Relaxed structures from a DFT study of interstitial S at the 1/2⟨110⟩ 60° dislocation in Cu (Fm-3m)

They can include metastable forms and reference structures, such as a clean host or a free molecule. Learned potentials proposed many of the starting structures, and made any amorphous part.

The defect in the dipole's cell (Cu630S), relaxed in PBEsol with the first 417 atoms held:
631
Lattice="38.3183 0 -0.6299 1.134 24.7042 0.6525 0 0 7.559" pbc="T T T"
Cu 37.302 9.267 -0.253
Cu 34.447 11.239 -0.177
Cu 31.819 0.883 -0.057
Cu 28.772 2.868 -0.083
Cu 25.798 4.902 -0.086
Cu 16.905 5.121 -0.135
Cu 22.924 6.986 -0.073
Cu 27.272 6.958 -0.053
Cu 31.613 7.018 -0.056
Cu 18.603 7.118 -0.092
Cu 35.933 7.139 -0.117
Cu 33.022 9.123 -0.106
Cu 30.176 11.139 -0.064
Cu 31.607 13.244 -0.091
Cu 36.321 1.027 0.007
Cu 33.232 2.956 -0.027
Cu 37.722 3.107 0.033
Cu 30.205 4.933 -0.049
Cu 34.618 5.036 -0.019
Cu 24.434 9.028 -0.037
Cu 28.729 9.04 -0.048
Cu 20.152 9.137 -0.045
Cu 1.882 7.311 0.271
Cu 33.239 19.514 0.436
Cu 34.638 21.572 0.59
Cu 36.044 23.65 0.636
Cu 2.519 1.179 0.718
Cu 0.779 5.183 0.729
Cu 37.773 19.651 0.664
Cu 39.147 21.733 0.676
Cu 3.948 3.23 0.837
Cu 36.519 17.538 0.844
Cu 7.054 1.239 0.867
Cu 38.01 13.446 0.908
Cu 11.574 1.232 0.953
Cu 8.514 3.272 1.002
Cu 5.376 5.264 1.049
Cu 36.582 11.314 0.997
Cu 35.155 15.408 1.004
Cu 13.071 3.241 1.051
Cu 19.151 5.034 1.129
Cu 14.624 5.216 1.125
Cu 9.965 5.306 1.124
Cu 38.073 7.225 1.056
Cu 35.164 9.186 1.094
Cu 33.741 13.292 1.095
Cu 34.068 0.947 1.237
Cu 31.001 2.902 1.207
Cu 28.002 4.907 1.194
Cu 32.408 4.977 1.225
Cu 20.756 7.04 1.176
Cu 25.098 6.959 1.198
Cu 29.444 6.98 1.209
Cu 33.777 7.071 1.185
Cu 16.478 7.215 1.163
Cu 8.213 7.37 1.197
Cu 12.332 7.409 1.169
Cu 26.582 9.021 1.222
Cu 22.288 9.067 1.22
Cu 30.876 9.075 1.191
Cu 18.027 9.23 1.212
Cu 13.807 9.441 1.219
Cu 9.595 9.493 1.25
Cu 28.043 11.108 1.226
Cu 32.311 11.181 1.15
Cu 35.471 3.026 1.258
Cu 36.843 5.107 1.274
Cu 5.38 9.435 1.33
Cu 6.79 11.538 1.327
Cu 15.279 11.455 1.26
Cu 11.032 11.574 1.276
Cu 8.23 13.638 1.325
Cu 12.496 13.624 1.302
Cu 9.696 15.72 1.333
Cu 6.839 17.767 1.347
Cu 3.883 19.775 1.335
Cu 2.234 23.81 1.326
Cu 4.005 7.338 1.35
Cu 2.533 11.462 1.442
Cu 3.964 13.57 1.393
Cu 1.111 15.571 1.445
Cu 5.401 15.675 1.358
Cu 2.503 17.683 1.365
Cu 11.186 17.778 1.36
Cu 8.288 19.837 1.367
Cu 12.703 19.811 1.406
Cu 5.296 21.849 1.355
Cu 9.753 21.882 1.421
Cu 6.732 23.905 1.412
Cu 1.119 9.351 1.524
Cu 11.227 23.913 1.505
Cu 0.26 1.11 1.93
Cu 35.528 19.575 1.856
Cu 36.899 21.653 1.904
Cu 33.785 23.576 1.852
Cu 38.3 23.733 1.927
Cu 1.669 3.186 1.986
Cu 38.663 17.619 2.031
Cu 4.785 1.219 2.052
Cu 9.318 1.248 2.18
Cu 6.231 3.251 2.2
Cu 3.078 5.236 2.17
Cu 38.716 11.397 2.162
Cu 37.29 15.494 2.156
Cu 34.39 17.446 2.242
Cu 15.343 3.156 2.32
Cu 10.794 3.279 2.294
Cu 37.302 9.267 2.267
Cu 34.447 11.239 2.343
Cu 35.876 13.363 2.262
Cu 28.772 2.868 2.437
Cu 25.798 4.902 2.434
Cu 16.905 5.121 2.384
Cu 7.662 5.286 2.365
Cu 12.299 5.29 2.387
Cu 22.924 6.986 2.447
Cu 18.603 7.118 2.427
Cu 35.933 7.139 2.403
Cu 14.389 7.326 2.424
Cu 10.282 7.41 2.438
Cu 33.022 9.123 2.414
Cu 31.607 13.244 2.429
Cu 33.018 15.344 2.383
Cu 31.819 0.883 2.463
Cu 36.321 1.027 2.526
Cu 33.232 2.956 2.492
Cu 30.205 4.933 2.47
Cu 34.618 5.036 2.501
Cu 27.272 6.958 2.466
Cu 31.613 7.018 2.463
Cu 6.117 7.343 2.503
Cu 24.434 9.028 2.483
Cu 28.729 9.04 2.472
Cu 20.152 9.137 2.475
Cu 15.915 9.339 2.473
Cu 7.49 9.461 2.54
Cu 11.7 9.499 2.49
Cu 30.176 11.139 2.456
Cu 13.156 11.537 2.525
Cu 37.722 3.107 2.552
Cu 4.665 11.505 2.634
Cu 8.911 11.566 2.556
Cu 6.098 13.609 2.611
Cu 10.362 13.648 2.569
Cu 14.627 13.561 2.56
Cu 7.548 15.706 2.6
Cu 11.843 15.705 2.593
Cu 4.669 17.732 2.61
Cu 9.011 17.784 2.611
Cu 1.675 19.72 2.579
Cu 6.086 19.815 2.609
Cu 10.493 19.836 2.647
Cu 3.066 21.799 2.589
Cu 7.524 21.876 2.647
Cu 4.482 23.87 2.623
Cu 3.256 9.406 2.669
Cu 1.828 13.517 2.715
Cu 3.254 15.63 2.651
Cu 11.98 21.866 2.709
Cu 8.982 23.918 2.724
Cu 1.882 7.311 2.79
Cu 13.468 23.881 2.791
Cu 33.239 19.514 2.956
Cu 34.638 21.572 3.11
Cu 2.519 1.179 3.238
Cu 0.779 5.183 3.249
Cu 37.773 19.651 3.183
Cu 39.147 21.733 3.195
Cu 36.044 23.65 3.156
Cu 7.054 1.239 3.387
Cu 3.948 3.23 3.357
Cu 38.01 13.446 3.427
Cu 36.519 17.538 3.364
Cu 11.574 1.232 3.472
Cu 8.514 3.272 3.521
Cu 36.582 11.314 3.517
Cu 35.155 15.408 3.524
Cu 13.071 3.241 3.571
Cu 19.151 5.034 3.649
Cu 14.624 5.216 3.644
Cu 5.376 5.264 3.569
Cu 9.965 5.306 3.644
Cu 38.073 7.225 3.576
Cu 35.164 9.186 3.614
Cu 33.741 13.292 3.615
Cu 31.001 2.902 3.727
Cu 28.002 4.907 3.713
Cu 32.408 4.977 3.744
Cu 20.756 7.04 3.696
Cu 25.098 6.959 3.718
Cu 29.444 6.98 3.729
Cu 33.777 7.071 3.705
Cu 16.478 7.215 3.683
Cu 8.213 7.37 3.717
Cu 12.332 7.409 3.689
Cu 26.582 9.021 3.741
Cu 22.288 9.067 3.739
Cu 30.876 9.075 3.711
Cu 18.027 9.23 3.732
Cu 13.807 9.441 3.739
Cu 28.043 11.108 3.746
Cu 32.311 11.181 3.669
Cu 34.068 0.947 3.757
Cu 35.471 3.026 3.777
Cu 36.843 5.107 3.793
Cu 5.38 9.435 3.849
Cu 9.595 9.493 3.769
Cu 6.79 11.538 3.847
Cu 15.279 11.455 3.779
Cu 11.032 11.574 3.796
Cu 8.23 13.638 3.844
Cu 12.496 13.624 3.822
Cu 2.234 23.81 3.846
Cu 4.005 7.338 3.87
Cu 3.964 13.57 3.913
Cu 5.401 15.675 3.878
Cu 9.696 15.72 3.853
Cu 2.503 17.683 3.885
Cu 6.839 17.767 3.866
Cu 11.186 17.778 3.88
Cu 3.883 19.775 3.854
Cu 8.288 19.837 3.887
Cu 12.703 19.811 3.925
Cu 5.296 21.849 3.875
Cu 9.753 21.882 3.941
Cu 6.732 23.905 3.932
Cu 1.119 9.351 4.043
Cu 2.533 11.462 3.961
Cu 1.111 15.571 3.965
Cu 11.227 23.913 4.024
Cu 0.26 1.11 4.449
Cu 35.528 19.575 4.376
Cu 36.899 21.653 4.424
Cu 33.785 23.576 4.372
Cu 38.3 23.733 4.447
Cu 1.669 3.186 4.505
Cu 38.663 17.619 4.55
Cu 4.785 1.219 4.571
Cu 9.318 1.248 4.7
Cu 6.231 3.251 4.719
Cu 3.078 5.236 4.69
Cu 38.716 11.397 4.681
Cu 37.29 15.494 4.676
Cu 15.343 3.156 4.84
Cu 10.794 3.279 4.814
Cu 37.302 9.267 4.786
Cu 35.876 13.363 4.781
Cu 34.39 17.446 4.762
Cu 16.905 5.121 4.904
Cu 7.662 5.286 4.885
Cu 12.299 5.29 4.907
Cu 18.603 7.118 4.947
Cu 35.933 7.139 4.922
Cu 14.389 7.326 4.943
Cu 33.022 9.123 4.934
Cu 34.447 11.239 4.862
Cu 31.607 13.244 4.948
Cu 33.018 15.344 4.902
Cu 31.819 0.883 4.982
Cu 36.321 1.027 5.046
Cu 28.772 2.868 4.956
Cu 33.232 2.956 5.012
Cu 25.798 4.902 4.953
Cu 30.205 4.933 4.99
Cu 34.618 5.036 5.02
Cu 22.924 6.986 4.966
Cu 27.272 6.958 4.986
Cu 31.613 7.018 4.983
Cu 6.117 7.343 5.022
Cu 10.282 7.41 4.958
Cu 24.434 9.028 5.003
Cu 28.729 9.04 4.992
Cu 20.152 9.137 4.994
Cu 15.915 9.339 4.992
Cu 11.7 9.499 5.01
Cu 30.176 11.139 4.975
Cu 13.156 11.537 5.045
Cu 37.722 3.107 5.072
Cu 7.49 9.461 5.06
Cu 8.911 11.566 5.076
Cu 6.098 13.609 5.131
Cu 10.362 13.648 5.089
Cu 14.627 13.561 5.08
Cu 7.548 15.706 5.12
Cu 11.843 15.705 5.113
Cu 4.669 17.732 5.129
Cu 9.011 17.784 5.13
Cu 1.675 19.72 5.099
Cu 6.086 19.815 5.129
Cu 3.066 21.799 5.109
Cu 4.482 23.87 5.142
Cu 3.256 9.406 5.188
Cu 4.665 11.505 5.153
Cu 1.828 13.517 5.234
Cu 3.254 15.63 5.17
Cu 10.493 19.836 5.167
Cu 7.524 21.876 5.167
Cu 11.98 21.866 5.229
Cu 8.982 23.918 5.244
Cu 1.882 7.311 5.31
Cu 13.468 23.881 5.311
Cu 33.239 19.514 5.476
Cu 34.638 21.571 5.63
Cu 37.773 19.651 5.703
Cu 39.147 21.733 5.715
Cu 36.044 23.65 5.675
Cu 2.519 1.179 5.758
Cu 0.779 5.183 5.768
Cu 7.054 1.239 5.907
Cu 3.948 3.23 5.877
Cu 38.01 13.446 5.947
Cu 36.519 17.538 5.883
Cu 11.574 1.232 5.992
Cu 8.514 3.272 6.041
Cu 36.582 11.314 6.036
Cu 35.155 15.408 6.043
Cu 13.071 3.241 6.09
Cu 5.376 5.264 6.088
Cu 38.073 7.225 6.096
Cu 35.164 9.186 6.133
Cu 33.741 13.292 6.134
Cu 31.001 2.902 6.247
Cu 28.002 4.907 6.233
Cu 19.151 5.034 6.168
Cu 14.624 5.216 6.164
Cu 9.965 5.306 6.164
Cu 20.756 7.04 6.215
Cu 25.098 6.959 6.237
Cu 29.444 6.98 6.249
Cu 33.777 7.071 6.224
Cu 16.478 7.215 6.202
Cu 8.213 7.37 6.236
Cu 12.332 7.409 6.209
Cu 30.876 9.075 6.231
Cu 32.311 11.181 6.189
Cu 34.068 0.947 6.277
Cu 35.471 3.026 6.297
Cu 32.408 4.977 6.264
Cu 36.843 5.107 6.313
Cu 26.582 9.021 6.261
Cu 22.288 9.067 6.259
Cu 18.027 9.23 6.251
Cu 13.807 9.441 6.258
Cu 9.595 9.493 6.289
Cu 28.043 11.108 6.265
Cu 15.279 11.455 6.299
Cu 11.032 11.574 6.316
Cu 12.496 13.624 6.342
Cu 4.005 7.338 6.389
Cu 5.38 9.435 6.369
Cu 6.79 11.538 6.367
Cu 3.964 13.57 6.433
Cu 8.23 13.638 6.364
Cu 5.401 15.675 6.397
Cu 9.696 15.72 6.373
Cu 2.503 17.683 6.404
Cu 6.839 17.767 6.386
Cu 11.186 17.778 6.4
Cu 3.883 19.775 6.374
Cu 8.288 19.837 6.406
Cu 12.703 19.811 6.445
Cu 5.296 21.849 6.395
Cu 2.234 23.81 6.365
Cu 2.533 11.462 6.481
Cu 1.111 15.571 6.484
Cu 9.753 21.882 6.461
Cu 6.732 23.905 6.452
Cu 11.227 23.913 6.544
Cu 1.119 9.351 6.563
Cu 35.528 19.575 6.895
Cu 36.899 21.653 6.944
Cu 33.785 23.576 6.892
Cu 0.26 1.11 6.969
Cu 1.669 3.186 7.025
Cu 38.3 23.733 6.966
Cu 4.785 1.219 7.091
Cu 38.663 17.619 7.07
Cu 9.318 1.248 7.22
Cu 6.231 3.251 7.239
Cu 3.078 5.236 7.209
Cu 38.716 11.397 7.201
Cu 37.29 15.494 7.196
Cu 10.794 3.279 7.334
Cu 35.876 13.363 7.301
Cu 34.39 17.446 7.281
Cu 15.343 3.156 7.359
Cu 7.662 5.286 7.405
Cu 12.299 5.29 7.426
Cu 33.018 15.344 7.422
Cu 6.117 7.343 7.542
Cu 14.389 7.326 7.463
Cu 10.282 7.41 7.478
Cu 15.915 9.339 7.512
Cu 11.7 9.499 7.53
Cu 7.49 9.461 7.58
Cu 13.156 11.537 7.565
Cu 8.911 11.566 7.595
Cu 10.362 13.648 7.61
Cu 14.627 13.561 7.599
Cu 7.548 15.706 7.64
Cu 11.843 15.705 7.633
Cu 4.669 17.732 7.649
Cu 1.675 19.72 7.619
Cu 6.086 19.815 7.648
Cu 3.066 21.799 7.628
Cu 3.256 9.406 7.708
Cu 4.665 11.505 7.673
Cu 6.098 13.609 7.651
Cu 3.254 15.63 7.69
Cu 9.011 17.784 7.651
Cu 10.493 19.836 7.686
Cu 7.524 21.876 7.688
Cu 11.98 21.866 7.75
Cu 4.482 23.87 7.662
Cu 1.828 13.517 7.754
Cu 8.982 23.918 7.763
Cu 13.468 23.881 7.83
Cu 22.838 0.859 -0.196
Cu 18.335 1.002 -0.245
Cu 19.852 2.976 -0.171
Cu 27.331 0.832 -0.136
Cu 24.32 2.874 -0.133
Cu 21.376 4.968 -0.116
Cu 25.913 11.086 -0.019
Cu 21.646 11.154 -0.007
Cu 23.118 13.178 0.019
Cu 27.363 13.177 -0.012
Cu 24.574 15.226 0.041
Cu 28.786 15.278 -0.006
Cu 30.176 17.386 0.013
Cu 21.86 17.315 0.117
Cu 25.981 17.353 0.064
Cu 28.745 19.458 0.204
Cu 19.117 19.611 0.255
Cu 25.579 21.478 0.32
Cu 20.897 21.575 0.306
Cu 30.117 21.502 0.413
Cu 27.021 23.504 0.431
Cu 22.449 23.592 0.394
Cu 31.535 23.538 0.536
Cu 20.583 0.92 1.043
Cu 16.078 1.1 0.995
Cu 25.072 0.816 1.084
Cu 22.088 2.911 1.107
Cu 17.604 3.061 1.075
Cu 32.284 17.39 1.148
Cu 29.573 0.846 1.164
Cu 26.541 2.856 1.151
Cu 23.591 4.922 1.159
Cu 23.779 11.103 1.249
Cu 29.484 13.201 1.213
Cu 30.899 15.299 1.199
Cu 19.518 11.24 1.255
Cu 20.991 13.246 1.291
Cu 25.244 13.155 1.263
Cu 16.752 13.469 1.297
Cu 22.463 15.245 1.326
Cu 26.676 15.266 1.278
Cu 18.237 15.489 1.335
Cu 13.978 15.652 1.336
Cu 23.916 17.303 1.326
Cu 28.062 17.38 1.324
Cu 19.775 17.52 1.371
Cu 15.48 17.676 1.384
Cu 26.436 19.434 1.383
Cu 21.697 19.492 1.469
Cu 31.004 19.478 1.539
Cu 17.021 19.697 1.464
Cu 18.636 21.697 1.524
Cu 14.202 21.83 1.474
Cu 23.237 21.48 1.563
Cu 27.839 21.467 1.619
Cu 20.195 23.651 1.608
Cu 15.703 23.829 1.556
Cu 24.735 23.484 1.658
Cu 29.27 23.509 1.736
Cu 32.384 21.527 1.757
Cu 13.823 1.182 2.237
Cu 22.829 0.845 2.316
Cu 18.332 1.002 2.28
Cu 19.85 2.978 2.348
Cu 27.32 0.825 2.381
Cu 24.315 2.866 2.384
Cu 21.376 4.969 2.404
Cu 25.913 11.088 2.5
Cu 21.646 11.154 2.514
Cu 17.397 11.348 2.515
Cu 23.118 13.173 2.544
Cu 27.362 13.176 2.5
Cu 28.788 15.273 2.502
Cu 30.188 17.374 2.516
Cu 18.868 13.359 2.552
Cu 24.577 15.213 2.551
Cu 20.342 15.369 2.586
Cu 16.113 15.58 2.596
Cu 21.856 17.351 2.629
Cu 25.973 17.352 2.604
Cu 17.638 17.602 2.637
Cu 13.337 17.737 2.632
Cu 24.104 19.396 2.562
Cu 28.806 19.451 2.685
Cu 19.271 19.612 2.694
Cu 14.865 19.764 2.69
Cu 25.56 21.423 2.848
Cu 20.924 21.579 2.779
Cu 16.413 21.772 2.761
Cu 17.944 23.747 2.843
Cu 30.133 21.507 2.928
Cu 22.466 23.55 2.89
Cu 26.997 23.488 2.943
Cu 31.54 23.541 3.054
Cu 16.078 1.099 3.517
Cu 25.075 0.826 3.603
Cu 20.581 0.92 3.554
Cu 22.087 2.909 3.622
Cu 17.602 3.063 3.595
Cu 29.581 0.853 3.681
Cu 26.543 2.86 3.669
Cu 23.59 4.922 3.677
Cu 29.481 13.204 3.733
Cu 30.895 15.3 3.721
Cu 32.282 17.392 3.67
Cu 23.78 11.096 3.769
Cu 19.517 11.242 3.773
Cu 25.244 13.151 3.784
Cu 20.988 13.253 3.808
Cu 16.75 13.464 3.816
Cu 26.686 15.238 3.788
Cu 22.454 15.253 3.843
Cu 28.11 17.349 3.824
Cu 26.695 19.425 3.835
Cu 18.228 15.477 3.855
Cu 13.979 15.653 3.854
Cu 23.912 17.238 3.851
Cu 19.741 17.485 3.896
Cu 15.49 17.677 3.895
Cu 21.389 19.44 3.885
Cu 17.052 19.691 3.952
Cu 23.28 21.497 4.014
Cu 18.661 21.677 4.029
Cu 14.195 21.832 3.996
Cu 30.996 19.479 4.066
Cu 27.893 21.507 4.133
Cu 20.206 23.638 4.124
Cu 15.702 23.829 4.079
Cu 24.741 23.5 4.174
Cu 32.386 21.526 4.278
Cu 29.29 23.528 4.252
Cu 22.834 0.863 4.835
Cu 18.333 1 4.796
Cu 13.823 1.183 4.757
Cu 27.338 0.84 4.9
Cu 24.318 2.875 4.904
Cu 19.85 2.977 4.867
Cu 21.377 4.967 4.924
Cu 25.912 11.087 5.021
Cu 21.645 11.155 5.032
Cu 17.397 11.345 5.035
Cu 27.362 13.172 5.025
Cu 28.784 15.274 5.03
Cu 30.186 17.38 5.047
Cu 24.705 19.263 4.959
Cu 23.118 13.172 5.06
Cu 18.867 13.35 5.072
Cu 24.582 15.205 5.078
Cu 20.336 15.351 5.111
Cu 16.104 15.572 5.116
Cu 26.045 17.282 5.098
Cu 13.34 17.738 5.149
Cu 21.82 17.344 5.163
Cu 17.61 17.581 5.162
Cu 28.779 19.457 5.24
Cu 19.184 19.579 5.212
Cu 14.874 19.762 5.202
Cu 20.889 21.571 5.319
Cu 16.422 21.765 5.272
Cu 25.64 21.505 5.364
Cu 22.462 23.577 5.395
Cu 17.948 23.74 5.36
S 22.793 19.925 5.54
Cu 30.134 21.511 5.45
Cu 27.036 23.528 5.464
Cu 31.541 23.542 5.575
Cu 16.078 1.099 6.035
Cu 20.584 0.922 6.073
Cu 25.1 0.852 6.126
Cu 22.09 2.91 6.146
Cu 17.603 3.063 6.114
Cu 29.581 0.852 6.204
Cu 26.551 2.869 6.19
Cu 23.591 4.924 6.198
Cu 30.895 15.303 6.241
Cu 32.28 17.395 6.193
Cu 23.779 11.099 6.289
Cu 19.518 11.241 6.294
Cu 20.992 13.249 6.328
Cu 25.243 13.153 6.308
Cu 29.481 13.205 6.253
Cu 16.746 13.456 6.336
Cu 26.685 15.24 6.324
Cu 22.463 15.258 6.354
Cu 18.216 15.453 6.378
Cu 13.976 15.652 6.375
Cu 23.939 17.276 6.357
Cu 19.696 17.425 6.431
Cu 28.093 17.363 6.364
Cu 15.478 17.672 6.419
Cu 26.578 19.44 6.469
Cu 17.03 19.685 6.475
Cu 18.659 21.67 6.55
Cu 14.199 21.829 6.513
Cu 30.984 19.48 6.587
Cu 20.209 23.637 6.644
Cu 15.703 23.827 6.597
Cu 21.103 19.371 6.685
Cu 27.875 21.503 6.654
Cu 23.303 21.693 6.706
Cu 24.794 23.564 6.696
Cu 32.381 21.525 6.799
Cu 29.288 23.525 6.775
Cu 13.823 1.182 7.276
Cu 17.396 11.345 7.556
Cu 18.868 13.349 7.595
Cu 20.344 15.345 7.636
Cu 16.105 15.574 7.638
Cu 24.136 19.44 7.632
Cu 17.604 17.587 7.692
Cu 13.336 17.737 7.671
Cu 14.871 19.761 7.724
Cu 16.423 21.765 7.791
Cu 17.948 23.745 7.875
